Relaxed surfaces of Sc4SbS2 (Cmcm)

Miller indices refer to the conventional cell with roughly a = 3.8 Å, b = 12.1 Å, c = 12.4 Å. A slab's termination, or an adsorbate's site, needn't be the most stable one. Unless it was free, the lattice is the bulk crystal's, which may come from another functional.

A (130) slab (12 S, 6 Sb and 24 Sc atoms), relaxed in r2SCAN:
42
Lattice="8.3354 0 0 0 12.3592 0 0 0 22.243" pbc="T T F"
Sb 7.782 9.269 7.279
Sc 2.25 9.269 7.839
S 2.871 6.875 8.019
Sc 5.336 7.701 7.985
Sc 5.336 10.838 7.985
S 2.871 11.664 8.019
S 6.235 0.744 8.475
S 6.235 5.436 8.475
Sc 0.39 6.22 8.506
Sc 0.39 12.319 8.506
Sb 1.359 3.09 8.797
Sc 3.805 1.429 9.003
Sc 3.805 4.751 9.003
Sc 6.799 3.09 9.094
Sc 8.094 9.269 10.237
Sb 5.203 9.269 10.368
Sc 2.735 7.644 10.65
Sc 2.735 10.895 10.65
S 0.306 6.893 10.865
S 0.306 11.645 10.865
Sc 6.197 0 11.121
Sc 6.197 6.18 11.121
S 3.753 0.714 11.378
S 3.753 5.466 11.378
Sc 1.324 1.464 11.593
Sc 1.324 4.716 11.593
Sb 7.192 3.09 11.875
Sc 4.301 3.09 12.006
Sc 5.596 9.269 13.149
Sc 0.254 7.609 13.24
Sc 0.254 10.93 13.24
Sb 2.7 9.269 13.446
Sc 3.67 0.04 13.737
Sc 3.67 6.139 13.737
S 6.159 6.923 13.768
S 6.159 11.615 13.768
S 1.188 0.695 14.224
S 1.188 5.485 14.224
Sc 7.059 1.521 14.258
Sc 7.059 4.658 14.258
Sc 1.809 3.09 14.404
Sb 4.613 3.09 14.964

A (130) slab with O added as an adsorbate (1 O, 12 S, 6 Sb and 24 Sc atoms), relaxed in r2SCAN with the first 22 atoms held:
43
Lattice="8.3354 0 0 0 12.3592 0 0 0 22.243" pbc="T T F"
Sb 7.782 9.269 6.029
Sc 2.25 9.269 6.589
Sc 5.336 7.701 6.735
Sc 5.336 10.838 6.735
S 2.871 6.875 6.769
S 2.871 11.664 6.769
S 6.235 0.744 7.225
S 6.235 5.436 7.225
Sc 0.39 6.22 7.256
Sc 0.39 12.319 7.256
Sb 1.359 3.09 7.547
Sc 3.805 1.429 7.753
Sc 6.799 3.09 7.844
Sc 3.805 4.751 7.753
Sc 8.094 9.269 8.987
Sb 5.203 9.269 9.118
Sc 2.735 7.644 9.4
Sc 2.735 10.895 9.4
S 0.306 6.893 9.615
S 0.306 11.645 9.615
Sc 6.197 0 9.871
Sc 6.197 6.18 9.871
S 3.751 0.717 10.128
S 3.751 5.463 10.128
Sc 1.317 1.466 10.35
Sc 1.317 4.714 10.35
Sb 7.177 3.09 10.629
Sc 4.298 3.09 10.735
Sc 5.613 9.27 11.904
Sc 0.265 7.637 11.967
Sc 0.265 10.902 11.967
Sb 2.723 9.27 12.193
Sc 3.724 0.055 12.481
Sc 3.724 6.123 12.481
S 6.187 6.921 12.544
S 6.188 11.619 12.544
S 1.26 0.63 12.924
S 1.26 5.55 12.924
Sc 7.124 1.579 13.085
Sc 7.124 4.602 13.084
Sc 1.68 3.09 13.258
Sb 4.538 3.091 13.68
O 8.103 3.09 13.952

A (130) slab (16 S, 8 Sb and 32 Sc atoms), relaxed in r2SCAN:
56
Lattice="8.3354 0 0 0 12.3592 0 0 0 25.0168" pbc="T T F"
Sb 7.756 9.269 7.254
Sc 2.209 9.269 7.77
S 2.862 6.859 7.95
Sc 5.335 7.694 7.995
Sc 5.335 10.845 7.995
S 2.862 11.68 7.95
S 6.254 0.764 8.454
S 6.254 5.415 8.454
Sc 0.384 6.258 8.53
Sc 0.384 12.281 8.53
Sb 1.372 3.09 8.875
Sc 3.828 1.411 9.02
Sc 3.828 4.768 9.02
Sc 6.788 3.09 9.236
Sc 8.177 9.269 10.209
Sb 5.277 9.269 10.368
Sc 2.774 7.608 10.51
Sc 2.774 10.931 10.51
S 0.324 6.912 10.934
S 0.324 11.626 10.934
Sc 6.19 6.199 11.046
Sc 6.19 12.34 11.046
S 3.713 0.7 11.45
S 3.713 5.48 11.45
Sc 1.291 1.466 11.615
Sc 1.291 4.714 11.615
Sc 4.361 3.09 11.816
Sb 7.22 3.09 12.041
Sb 2.557 9.269 12.976
Sc 5.416 9.269 13.2
Sc 0.15 7.645 13.401
Sc 0.15 10.893 13.401
S 6.063 6.88 13.567
S 6.063 11.659 13.567
Sc 3.587 0.019 13.971
Sc 3.587 6.16 13.971
S 1.117 0.733 14.083
S 1.117 5.447 14.083
Sc 7.002 1.428 14.507
Sc 7.002 4.751 14.507
Sb 4.499 3.09 14.649
Sc 1.599 3.09 14.807
Sc 2.988 9.269 15.781
Sc 5.948 7.591 15.997
Sc 5.948 10.948 15.997
Sb 0.069 9.269 16.142
Sc 1.057 0.078 16.487
Sc 1.057 6.102 16.487
S 3.523 6.944 16.563
S 3.523 11.595 16.563
Sc 4.441 1.515 17.022
Sc 4.441 4.665 17.022
S 6.914 0.679 17.067
S 6.914 5.5 17.067
Sc 7.568 3.09 17.247
Sb 2.021 3.09 17.763

A (130) slab with O added as an adsorbate (1 O, 16 S, 8 Sb and 32 Sc atoms), relaxed in r2SCAN with the first 28 atoms held:
57
Lattice="8.3354 0 0 0 12.3592 0 0 0 25.0168" pbc="T T F"
Sb 7.756 9.269 6.004
Sc 2.209 9.269 6.52
S 2.862 6.859 6.7
Sc 5.335 7.694 6.745
Sc 5.335 10.845 6.745
S 2.862 11.68 6.7
S 6.254 0.764 7.204
S 6.254 5.415 7.204
Sc 0.384 6.258 7.28
Sc 0.384 12.281 7.28
Sb 1.372 3.09 7.625
Sc 3.828 1.411 7.77
Sc 3.828 4.768 7.77
Sc 6.788 3.09 7.986
Sc 8.177 9.269 8.959
Sb 5.277 9.269 9.118
Sc 2.774 7.608 9.26
Sc 2.774 10.931 9.26
S 0.324 6.912 9.684
S 0.324 11.626 9.684
Sc 6.19 6.199 9.796
Sc 6.19 12.34 9.796
S 3.713 0.7 10.2
S 3.713 5.48 10.2
Sc 1.291 1.466 10.365
Sc 1.291 4.714 10.365
Sc 4.361 3.09 10.566
Sb 7.22 3.09 10.791
Sb 2.548 9.27 11.727
Sc 5.398 9.269 11.942
Sc 0.142 7.646 12.145
Sc 0.142 10.892 12.144
S 6.056 6.878 12.31
S 6.056 11.66 12.31
Sc 3.573 6.191 12.711
Sc 3.573 12.346 12.71
S 1.111 0.734 12.833
S 1.111 5.445 12.833
Sc 6.993 1.434 13.244
Sc 6.993 4.745 13.244
Sb 4.493 3.089 13.413
Sc 1.604 3.089 13.513
Sc 3.003 9.269 14.535
Sc 5.958 7.619 14.708
Sc 5.958 10.918 14.708
Sb 0.089 9.268 14.886
Sc 1.099 0.07 15.221
Sc 1.099 6.109 15.222
S 3.547 6.939 15.333
S 3.548 11.598 15.332
S 6.978 0.605 15.762
S 6.978 5.573 15.762
Sc 4.482 1.578 15.861
Sc 4.482 4.6 15.862
Sc 7.385 3.089 16.093
Sb 1.905 3.088 16.454
O 5.462 3.089 16.738

A (023) slab (32 S, 16 Sb and 64 Sc atoms), relaxed in r2SCAN:
112
Lattice="7.6289 0 0 1.9072 21.9869 0 0 0 28.529" pbc="T T F"
Sc 7.627 2.537 7.897
Sc 3.815 2.557 7.903
Sc 3.672 21.82 7.944
Sc 7.769 21.818 7.945
Sc 1.906 18.358 8.093
Sc 3.813 6.636 8.617
Sc 7.629 6.643 8.615
S 1.908 8.323 8.568
S 5.72 8.322 8.569
S 3.912 19.477 8.917
S 7.529 19.474 8.917
Sb 1.906 4.406 9.042
Sb 5.722 4.406 9.044
S 3.814 0.58 9.33
S 1.906 11.721 9.258
S 5.721 11.72 9.273
Sb 1.907 15.695 9.331
S 7.628 0.659 9.495
Sc 3.814 9.896 9.531
Sc 7.628 9.896 9.531
Sb 5.719 15.534 9.482
Sc 3.806 13.438 9.703
Sc 7.635 13.441 9.707
Sc 3.923 17.473 10.491
Sc 7.517 17.468 10.487
Sc 1.904 20.393 10.475
Sc 5.722 20.389 10.477
Sc 1.927 1.775 10.72
Sc 5.701 1.777 10.718
Sc 1.907 7.605 11.109
Sc 5.721 7.602 11.108
Sc 3.814 4.727 11.266
Sc 7.629 4.732 11.265
Sc 1.903 11.505 11.854
Sc 5.726 11.511 11.857
S 3.81 13.243 12.191
S 7.633 13.247 12.196
S 3.814 2.471 12.37
S 7.629 2.485 12.369
Sb 3.816 9.341 12.476
Sb 7.627 9.333 12.476
Sc 1.91 15.018 12.53
Sc 5.717 15.007 12.554
S 1.906 5.67 12.738
S 5.722 5.668 12.738
Sb 3.808 20.692 12.76
Sb 7.636 20.704 12.771
S 3.807 16.76 12.879
S 7.636 16.756 12.877
Sc 1.904 18.495 13.169
Sc 5.726 18.492 13.158
Sc 1.91 3.397 13.822
Sc 5.719 3.397 13.82
Sc 3.807 0.532 13.929
Sc 7.637 0.548 13.938
Sc 3.815 6.542 14.27
Sc 7.628 6.563 14.259
Sc 3.806 12.557 14.591
Sc 7.637 12.573 14.6
Sc 1.905 9.708 14.707
Sc 5.724 9.709 14.709
Sc 3.818 16.598 15.36
Sc 7.625 16.601 15.371
S 1.915 18.332 15.65
S 5.715 18.336 15.652
S 1.908 7.435 15.791
S 5.721 7.437 15.791
Sb 1.914 14.4 15.769
Sb 5.715 14.388 15.758
Sc 3.812 20.074 15.999
Sc 7.634 20.085 15.975
Sb 3.816 3.772 16.053
Sb 7.628 3.765 16.053
S 3.815 10.62 16.16
S 7.629 10.634 16.159
S 1.912 21.849 16.338
S 5.718 21.846 16.333
Sc 1.912 1.601 16.675
Sc 5.718 1.594 16.672
Sc 3.814 8.374 17.264
Sc 7.63 8.378 17.263
Sc 1.907 5.501 17.42
Sc 5.722 5.503 17.421
Sc 1.887 11.33 17.809
Sc 5.742 11.328 17.811
Sc 1.799 17.619 18.038
Sc 5.833 17.624 18.042
Sc 3.818 14.7 18.054
Sc 7.628 14.704 18.052
Sc 1.916 21.654 18.826
Sc 5.716 21.651 18.822
Sc 3.816 3.21 18.998
Sc 7.629 3.209 18.998
S 3.815 12.447 19.034
Sb 7.632 19.559 19.047
S 7.63 12.525 19.199
Sb 3.815 19.397 19.198
S 1.908 1.385 19.271
S 5.723 1.386 19.256
Sb 1.909 8.7 19.487
Sb 5.721 8.699 19.485
S 1.809 15.616 19.612
S 5.822 15.618 19.612
Sc 3.814 6.462 19.914
Sc 7.63 6.469 19.912
S 1.907 4.783 19.961
S 5.723 4.784 19.96
Sc 3.815 16.734 20.436
Sc 7.629 10.549 20.626
Sc 3.816 10.568 20.632
Sc 2.05 13.273 20.585
Sc 5.582 13.274 20.584

A (134) slab (20 S, 10 Sb and 40 Sc atoms), relaxed in r2SCAN:
70
Lattice="8.3354 0 0 2.1381 16.609 0 0 0 26.0904" pbc="T T F"
Sb 6.794 0.025 7.462
S 2.643 12.97 7.586
Sc 6.14 16.499 7.743
Sc 8.7 13.639 8.271
S 3.253 2.106 8.419
Sc 0.836 1.221 8.49
Sc 5.748 2.572 9.031
S 8.213 3.453 9.065
Sc 2.509 11.22 9.369
S 8.256 11.337 9.421
Sc 3.301 14.623 9.356
Sc 2.327 4.119 9.528
Sc 4.643 8.569 9.704
Sb 6.254 14.53 9.71
Sb 4.833 5.673 10.013
S 2.254 8.807 10.194
Sc 5.825 11.612 10.274
Sc 8.66 16.064 10.411
Sc 7.641 5.35 10.587
S 0.66 0.097 10.725
Sc 3.171 0.852 10.871
S 5.59 1.604 11.297
Sc 8.371 9.474 11.289
Sc 8.042 2.302 11.497
Sc 8.863 12.802 11.498
Sc 2.342 6.661 11.594
S 5.799 9.511 11.683
Sb 3.464 12.833 11.668
S 8.217 7.025 12.347
Sc 3.335 9.907 12.333
Sb 2.182 3.767 12.353
Sc 5.122 3.826 12.352
Sc 5.975 14.166 12.563
S 8.457 14.909 12.79
Sc 5.717 7.344 13.045
Sc 2.618 15.648 13.045
S 5.115 16.387 13.3
Sc 5.459 0.521 13.528
S 3.217 7.663 13.744
Sc 6.312 10.861 13.738
Sb 9.252 10.921 13.737
Sc 8.099 4.78 13.758
Sb 7.97 1.855 14.423
S 5.635 5.176 14.407
Sc 9.092 8.027 14.496
Sc 2.571 1.886 14.593
Sc 3.392 12.386 14.593
Sc 3.064 5.214 14.801
S 5.844 13.084 14.794
Sc 8.263 13.835 15.219
S 2.438 14.59 15.365
Sc 3.793 9.337 15.503
Sc 4.912 15.232 15.68
Sc 5.609 3.076 15.816
S 0.845 5.88 15.896
Sb 6.601 9.014 16.078
Sb 5.18 0.158 16.381
Sc 6.791 6.119 16.386
Sc 9.107 10.569 16.562
Sc 8.133 0.064 16.734
S 3.178 3.351 16.67
Sc 0.59 3.468 16.721
S 3.221 11.234 17.025
Sc 5.686 12.116 17.059
Sc 2.263 13.467 17.6
S 8.181 12.581 17.671
Sc 2.735 1.049 17.82
Sc 7.432 14.798 18.347
S 0.455 1.718 18.504
Sb 4.64 14.663 18.628

A (023) slab (16 S, 8 Sb and 32 Sc atoms), relaxed in r2SCAN with the first 23 atoms held:
56
Lattice="3.8145 0 0 1.9072 21.9869 0 0 0 28.1558" pbc="T T F"
Sc 1.907 11.595 11.959
S 3.814 13.302 12.25
S 3.814 2.468 12.359
Sb 3.814 9.371 12.444
Sc 1.907 15.04 12.561
Sb 3.814 20.708 12.678
S 1.907 5.624 12.763
S 3.814 16.777 12.872
Sc 1.907 18.484 13.163
Sc 1.907 3.367 13.839
Sc 3.814 0.507 13.891
Sc 3.814 6.553 14.265
Sc 3.814 12.598 14.638
Sc 1.907 9.739 14.69
Sc 3.814 16.608 15.366
S 1.907 18.315 15.657
S 1.907 7.482 15.766
Sb 1.907 14.384 15.851
Sc 3.814 20.053 15.968
Sb 3.814 3.734 16.085
S 3.814 10.637 16.17
S 1.907 21.791 16.279
Sc 1.907 1.511 16.57
Sc 3.814 2.58 7.881
Sc 3.814 21.883 7.88
Sc 1.907 18.172 8.018
Sc 3.814 6.662 8.635
S 1.907 8.347 8.607
S 3.814 19.515 8.853
Sb 1.907 4.427 9.05
S 1.907 11.74 9.339
S 3.814 0.636 9.382
Sb 1.907 15.619 9.382
Sc 3.814 9.926 9.551
Sc 3.814 13.44 9.759
Sc 1.907 20.364 10.396
Sc 3.814 17.505 10.497
Sc 1.907 1.773 10.704
Sc 1.907 7.585 11.141
Sc 3.814 4.726 11.276
Sc 3.814 8.384 17.255
Sc 1.907 5.523 17.385
Sc 1.907 11.352 17.808
Sc 3.814 14.759 18.124
Sc 1.907 17.606 18.126
Sc 1.907 21.622 18.768
Sc 3.814 3.19 18.98
Sb 3.814 19.503 18.994
S 3.814 12.497 19.121
S 1.907 1.376 19.181
Sb 1.907 8.695 19.474
S 1.907 15.54 19.645
S 1.907 4.768 19.917
Sc 3.814 6.453 19.888
Sc 3.814 10.546 20.627
Sc 1.907 13.206 20.614

A (012) slab (16 S, 8 Sb and 32 Sc atoms), relaxed in r2SCAN:
56
Lattice="3.8145 0 0 0 27.2142 0 0 0 25.9175" pbc="T T F"
S 0 4.019 7.544
Sc 0 14.124 8.458
Sb 1.907 27.203 8.543
S 1.907 19.893 8.566
Sc 1.907 11.493 8.729
Sc 0 18.238 8.813
S 1.907 23.336 8.784
Sc 1.907 4.869 8.85
Sc 0 25.122 9.017
Sc 0 2.029 9.111
Sc 0 7.721 9.227
Sc 0 21.571 9.311
Sb 1.907 16.064 9.453
S 1.907 9.232 9.951
S 0 12.356 10.17
Sb 0 5.425 11.154
Sc 1.907 19.517 11.18
Sc 0 10.22 11.405
Sc 1.907 13.638 11.355
Sc 1.907 23.443 11.36
S 0 25.191 11.522
S 0 1.557 11.64
Sc 0 16.613 11.634
Sc 1.907 26.971 11.599
Sc 1.907 3.287 11.76
Sc 1.907 7.504 11.909
Sb 0 21.437 12.309
S 0 14.458 12.951
S 1.907 17.732 12.967
Sb 1.907 10.753 13.608
Sc 0 24.685 14.008
Sc 0 1.688 14.157
S 1.907 3.418 14.277
Sc 0 5.218 14.319
Sc 1.907 15.576 14.284
S 1.907 6.998 14.395
Sc 1.907 21.97 14.513
Sc 0 8.746 14.558
Sc 0 18.552 14.563
Sc 0 12.672 14.737
Sb 1.907 26.764 14.763
S 1.907 19.834 15.748
S 0 22.958 15.967
Sb 0 16.125 16.465
Sc 1.907 10.618 16.607
Sc 1.907 24.468 16.691
Sc 1.907 2.946 16.807
Sc 1.907 7.068 16.901
Sc 0 0.107 17.067
S 0 8.853 17.133
Sc 1.907 13.951 17.105
Sc 0 20.697 17.188
Sb 0 4.986 17.374
S 0 12.296 17.352
Sc 1.907 18.065 17.46
S 1.907 0.956 18.374

A (116) slab (24 S, 12 Sb and 48 Sc atoms), relaxed in r2SCAN:
84
Lattice="6.3544 0 0 0.5148 25.0872 0 0 0 25.8863" pbc="T T F"
Sb 1.465 1.164 7.618
Sc 2.68 23.331 7.651
S 3.485 20.91 7.873
S 5.431 4.636 8.312
S 3.055 7.689 8.28
Sc 5.095 0.083 8.372
Sc 5.159 9.065 8.441
Sc 3.466 3.06 8.558
Sb 0.665 11.427 8.712
Sc 3.7 11.841 8.738
Sc 0.963 6.313 8.879
S 5.375 16.332 8.904
Sc 4.516 18.744 9.017
Sc 1.512 20.247 9.391
Sc 6.266 14.087 9.585
S 2.319 17.871 9.71
Sb 0.636 23.087 9.667
Sc 0.129 2.917 9.963
Sc 4.22 6.113 9.99
S 2.174 4.512 10.131
Sc 4.315 22.004 10.082
Sc 2.465 9.291 10.216
S 4.33 1.477 10.254
Sc 2.743 25.068 10.275
Sc 3.527 15.804 10.675
S 4.27 13.232 10.762
Sb 6.283 8.104 10.957
Sc 6.627 17.104 11.02
Sc 5.338 10.896 11.285
Sb 5.796 19.916 11.43
S 1.275 14.774 11.534
S 1.001 1.407 11.946
Sc 3.093 2.895 11.882
Sc 3.138 18.868 11.978
Sc 5.792 24.925 11.964
Sc 1.461 5.892 12.145
S 3.641 23.418 12.055
Sc 1.552 21.916 12.171
Sc 2.328 12.514 12.274
S 3.24 10.06 12.502
Sb 5.082 4.942 12.623
Sc 5.558 13.93 12.838
Sc 4.231 7.746 13.049
Sb 4.707 16.735 13.263
S 6.549 11.617 13.384
Sc 1.106 9.163 13.612
Sc 1.974 15.784 13.741
Sc 2.397 24.848 13.715
S 6.662 23.346 13.831
Sc 0.297 2.809 13.908
S 2.434 20.27 13.94
Sc 4.512 21.838 13.922
Sc 6.696 18.782 14.004
S 2.159 6.903 14.352
Sb 3.993 1.76 14.457
Sc 4.451 10.781 14.601
Sc 3.163 4.572 14.866
Sb 3.506 13.573 14.929
S 5.519 8.445 15.125
Sc 6.262 5.872 15.212
S 5.459 20.199 15.632
Sc 1.207 21.696 15.611
Sc 0.97 12.386 15.67
S 1.261 17.165 15.755
Sc 5.989 24.76 15.804
Sc 5.569 15.564 15.897
Sc 3.306 18.759 15.924
S 1.115 3.806 16.177
Sb 3.313 23.677 16.219
Sc 3.523 7.59 16.302
Sc 1.922 1.43 16.495
Sc 5.273 2.933 16.869
S 4.414 5.345 16.982
Sc 2.472 15.364 17.008
Sc 6.089 9.836 17.148
Sb 2.769 10.25 17.175
Sc 6.324 18.617 17.328
Sc 4.63 12.612 17.445
Sc 4.694 21.594 17.515
S 0.379 13.987 17.606
S 4.358 17.04 17.574
S 6.305 0.767 18.013
Sc 1.269 23.433 18.235
Sb 1.97 20.513 18.269

A (135) slab (24 S, 12 Sb and 48 Sc atoms), relaxed in r2SCAN with the first 35 atoms held:
84
Lattice="8.3354 0 0 -3.579 18.577 0 0 0 26.8559" pbc="T T F"
Sc 5.717 2.04 11.34
Sc 1.928 6.766 11.267
Sc -2.409 15.892 11.412
S 5.1 10.024 11.539
Sb 0.471 15.821 11.476
S -0.137 2.728 11.691
Sc 0.301 12.884 11.881
Sc 2.318 3.435 12.024
Sc 2.618 10.293 12.263
Sc 2.919 17.152 12.501
Sc 4.936 7.703 12.644
S -2.962 17.858 12.835
Sb 4.766 4.766 13.049
S 0.137 10.563 12.986
Sc -0.69 4.695 13.113
Sc -0.48 18.546 13.185
Sb -2.148 13.75 13.321
Sc 3.308 13.821 13.258
S 2.482 7.953 13.384
S 5.58 0.657 13.536
Sc 6.018 10.813 13.727
Sc 8.035 1.364 13.87
Sc 0 8.222 14.108
Sc 0.301 15.081 14.346
Sc 2.318 5.632 14.489
S 2.755 15.788 14.68
S 5.854 8.492 14.832
Sb 2.148 2.695 14.895
Sc 5.027 2.624 14.958
Sc -3.099 16.476 15.031
Sc 0.69 11.75 15.103
S -0.137 5.882 15.23
Sb 3.569 11.679 15.167
S -0.617 17.164 15.381
Sc 3.399 8.742 15.572
S -0.52 16.627 7.463
Sb 0.938 1.627 7.735
S 1.761 13.935 7.823
Sc 6.5 1.372 7.954
Sc -2.767 17.112 8.242
Sc 3.328 2.612 8.901
S 5.754 3.45 8.939
Sc -0.464 14.552 8.948
Sc 1.579 11.85 9.064
S 5.29 14.71 9.178
Sb 1.885 9.07 9.45
Sc 0.18 17.941 9.443
Sc -0.109 3.972 9.563
S -0.801 12.037 9.634
S 2.367 4.767 9.738
Sc 4.613 8.423 9.695
Sb 3.115 17.848 9.738
Sc 2.833 14.866 9.882
Sc 4.795 5.297 10.28
Sc 0.785 0.678 10.621
Sb -1.113 6.845 10.74
Sc -0.678 9.753 10.8
Sc 5.323 12.602 10.765
S 3.233 1.301 11.022
S 2.753 12.627 11.121
Sc 5.633 5.986 15.621
Sc 1.884 17.848 15.782
Sc -2.336 13.05 16.241
Sc -0.183 3.626 16.401
S 0.138 13.785 16.504
S 3.397 6.469 16.737
Sc 2.69 14.14 16.747
Sb 8.012 0.497 16.8
Sc -1.89 9.894 16.799
Sc 2.672 0.661 16.874
S 5.75 3.964 17.216
Sb 0.938 9.544 17.193
S 5.042 15.166 17.175
Sc 3.165 4.016 17.295
Sc 1.016 6.612 17.288
Sc -0.869 15.808 17.579
Sc 3.442 11.062 17.94
Sc 5.532 1.604 17.965
Sc 0.143 12.172 18.374
Sc 3.665 16.819 18.41
S 5.911 11.622 18.551
Sb 0.872 17.719 18.793
S 2.421 12.993 19.176
Sc 4.795 13.795 19.194

A (011) slab (12 S, 6 Sb and 24 Sc atoms), relaxed in r2SCAN with the first 17 atoms held:
42
Lattice="3.8145 0 0 0 17.3123 0 0 0 28.1054" pbc="T T F"
Sb 0 7.199 11.815
Sc 1.907 9.475 11.777
Sc 1.907 1.038 12.001
S 0 11.091 12.398
Sc 0 4.077 13.045
Sc 1.907 12.734 13.045
S 0 14.376 13.692
Sc 1.907 7.117 14.09
Sb 0 0.956 14.275
Sc 1.907 15.993 14.313
Sc 0 9.932 14.601
S 1.907 4.693 14.7
S 0 7.707 15.718
Sc 1.907 2.468 15.817
Sb 1.907 11.444 16.142
Sc 0 13.719 16.105
Sc 0 5.282 16.328
Sb 1.907 2.77 7.581
Sc 0 5.032 7.552
S 1.907 6.799 7.836
Sc 1.907 17.256 8.932
Sc 0 8.253 9.065
S 1.907 10.089 9.232
Sc 0 2.867 9.806
Sb 1.907 13.975 9.912
Sc 0 11.742 9.961
Sc 1.907 5.671 10.194
S 0 0.439 10.405
S 1.907 3.482 11.43
Sc 0 15.457 11.437
S 1.907 15.34 16.759
Sc 0 17.139 16.996
Sc 1.907 7.982 17.485
S 1.907 1.178 18.185
Sc 0 11.164 18.441
Sc 0 2.817 18.488
Sb 1.907 5.074 18.553
Sc 1.907 13.723 18.7
S 0 8.782 19.019
Sc 0 6.593 20.102
S 1.907 11.691 20.111
Sc 1.907 9.205 20.605

A (012) slab (16 S, 8 Sb and 32 Sc atoms), relaxed in r2SCAN with the first 18 atoms held:
56
Lattice="3.8145 0 0 0 27.2142 0 0 0 26.4816" pbc="T T F"
S 1.907 9.104 11.553
S 0 12.285 11.559
Sb 0 5.426 12.338
Sc 1.907 19.439 12.545
Sc 1.907 23.509 12.766
S 0 25.239 12.841
Sc 0 10.18 12.909
Sc 1.907 13.395 12.932
Sc 1.907 27.002 12.932
S 0 1.551 13.023
Sc 0 16.609 12.956
Sc 1.907 3.281 13.098
Sc 1.907 7.35 13.319
Sb 0 21.363 13.526
S 0 14.504 14.305
S 1.907 17.685 14.312
Sb 1.907 10.826 15.091
Sc 0 24.84 15.298
Sc 0 5.957 7.767
S 0 3.745 8.72
S 1.907 7.163 8.742
Sc 0 13.987 9.818
S 1.907 19.818 9.923
Sb 1.907 27.165 9.865
Sc 1.907 4.867 10.116
Sc 1.907 11.29 10.2
Sc 0 18.142 10.164
S 1.907 23.3 10.169
Sc 0 25.092 10.354
Sc 0 1.947 10.483
Sc 0 7.725 10.47
Sc 0 21.525 10.602
Sb 1.907 15.928 10.795
Sc 0 1.643 15.546
S 1.907 3.413 15.558
Sc 0 5.18 15.742
Sc 1.907 15.583 15.671
Sc 1.907 22.008 15.747
S 1.907 6.985 15.795
Sc 0 18.6 15.866
Sc 0 8.741 15.961
Sc 0 12.758 16.161
Sb 1.907 26.822 16.314
S 1.907 19.895 17.044
S 0 23.035 17.132
Sb 0 16.185 17.841
Sc 1.907 24.396 17.922
Sc 1.907 3.088 17.988
Sc 1.907 10.647 18.06
Sc 1.907 7.074 18.29
Sc 0 20.848 18.442
S 0 8.856 18.545
Sc 1.907 14.011 18.524
Sb 0 4.958 18.829
S 0 12.342 18.772
Sc 1.907 18.16 18.782

A (045) slab (24 S, 12 Sb and 48 Sc atoms), relaxed in r2SCAN with the first 35 atoms held:
84
Lattice="3.8145 0 0 1.9072 39.1092 0 0 0 27.6071" pbc="T T F"
S 1.907 21.9 11.62
Sb 3.814 25.661 11.629
S 3.814 29.594 11.778
Sc 3.814 3.928 11.983
Sc 1.907 6.782 12.18
Sc 1.907 31.298 12.239
Sc 3.814 16.705 12.298
Sc 1.907 19.558 12.495
S 3.814 33.002 12.7
Sb 3.814 36.935 12.849
S 3.814 1.586 12.858
Sc 1.907 34.677 13.138
Sc 3.814 22.695 13.197
Sc 1.907 10.712 13.255
S 1.907 4.694 13.536
Sb 3.814 8.455 13.544
S 3.814 12.388 13.693
Sc 1.907 25.831 13.898
Sc 3.814 28.685 14.095
Sc 1.907 14.092 14.154
Sc 1.907 38.608 14.214
Sc 1.907 2.352 14.411
S 3.814 15.796 14.616
Sb 3.814 19.729 14.764
S 1.907 23.489 14.773
Sc 3.814 5.489 15.112
Sc 1.907 17.471 15.054
Sc 3.814 32.616 15.17
S 3.814 26.598 15.451
Sb 1.907 30.358 15.46
S 1.907 34.291 15.609
Sc 1.907 8.625 15.814
Sc 3.814 11.479 16.011
Sc 1.907 21.402 16.129
Sc 3.814 35.995 16.07
Sc 3.814 23.004 7.607
S 1.907 24.788 7.696
Sb 1.907 20.753 7.879
Sc 1.907 34.757 7.996
Sc 3.814 38.507 8.173
Sc 3.814 2.063 8.408
S 1.907 28.207 8.672
Sc 3.814 26.373 8.759
S 3.814 36.054 8.917
Sb 1.907 32.097 9.131
Sc 3.814 29.876 9.282
Sc 3.814 6.077 9.57
Sc 1.907 18.121 9.571
Sb 1.907 3.803 9.727
S 1.907 7.764 9.711
S 1.907 39.104 9.735
Sc 3.814 21.135 10.078
Sc 1.907 23.963 10.178
Sc 3.814 33.901 10.39
Sc 1.907 36.763 10.534
Sc 3.814 9.286 10.72
S 1.907 11.13 10.673
Sb 1.907 15.042 10.937
S 3.814 18.81 10.964
Sc 1.907 1.008 11.155
Sc 3.814 12.835 11.201
Sc 1.907 27.877 11.254
Sc 3.814 24.258 16.327
S 1.907 6.312 16.633
Sb 3.814 2.536 16.658
Sc 1.907 0.241 16.826
S 1.907 37.666 16.765
Sb 1.907 13.271 17.1
Sc 3.814 15.401 17.079
Sc 1.907 27.156 17.148
S 3.814 9.319 17.389
S 1.907 17.105 17.636
Sc 3.814 18.93 17.584
Sc 3.814 30.456 17.769
Sc 1.907 33.117 17.813
Sc 1.907 4.261 17.967
Sc 3.814 6.928 18.159
S 1.907 20.434 18.611
Sb 1.907 24.368 18.566
S 3.814 28.136 18.582
Sc 3.814 22.106 18.748
S 1.907 31.158 19.367
Sc 3.814 26.078 19.908
Sc 1.907 28.732 20.117
